Ba5CaGa2O2 (I4/mmm)

This crystal was modelled from Ca3GaO (Pm-3m; itself a constructed crystal) by replacing 83.3% of the Ca by Ba in an ordered pattern.

The DFT code relaxed the cell in r2SCAN, with the DFT code's soft PAW datasets, plane waves to 500 eV, Gaussian smearing of 0.1 eV. A copy was also relaxed with the hybrid HSE06, PBEsol and the machine-learned potential SevenNet-l3i5.

Computing times, on virtual CPUs of a shared AMD EPYC server
Method | k-points | One run
r2SCAN | 6×6×6 | 62 s on 1 CPU
PBEsol | 6×6×6 | 51 s on 1 CPU
r2SCAN+D4 | 6×6×6 | 35 s on 1 CPU
HSE06 | 6×6×6 | 42 s on 8 CPUs
SevenNet-l3i5 | n/a | under 1 s on 1 CPU
One run is the wall time to compute the 10-atom cell from scratch, at fixed geometry with those k-points, plus any analysis of its bands, orbitals and charges, which differs between methods.

A machine-learned potential finds that this structure, once disturbed, distorts and gains at least 19 meV per atom. HSE06 tends to make a metal's bands too wide and its moments too large, so a GGA is often nearer to measurement. The density of states is a broadened average over interpolated bands, and can be 20% or more from the value at the Fermi level itself.

Formation energy (eV/atom): r2SCAN gives −1.306, HSE06 gives −1.186, PBEsol gives −1.217, SevenNet-l3i5 gives −1.197
Volume per atom (Å³): r2SCAN gives 30.30, HSE06 gives 30.62, PBEsol gives 28.98, SevenNet-l3i5 gives 31.61
Bulk modulus (GPa): HSE06 gives 35, PBEsol gives 38, SevenNet-l3i5 gives 31
Density of states within 0.4 eV of E_F (states/eV per atom): r2SCAN gives 0.65, HSE06 gives 0.51, PBEsol gives 0.70
Shear modulus (GPa): HSE06 gives 21, PBEsol gives 20, SevenNet-l3i5 gives 15
Debye temperature from elasticity (K): HSE06 gives 221, PBEsol gives 215, SevenNet-l3i5 gives 189

It has no band gap in r2SCAN, and the states at the Fermi level are mainly Ga p. It has none in HSE06 either.

At 0 K, r2SCAN finds it unstable, with imaginary vibration at the zone centre (down to 45i cm⁻¹).

The crystal is tetragonal (I4/mmm). Its primitive cell in fractional coordinates:
a, b, c = 7.435, 7.435, 7.435 Å; α, β, γ = 63.19°, 95.62°, 63.19°
O 0.267 0.5 0.767
O 0.733 0.5 0.233
Ba 0 0.5 0
Ba 0.5 0.5 0.5
Ba 0.5 0 0
Ba 0 0 0.5
Ba 0 0.5 0.5
Ca 0.5 0.5 0
Ga 0 0 0
Ga 0.5 0 0.5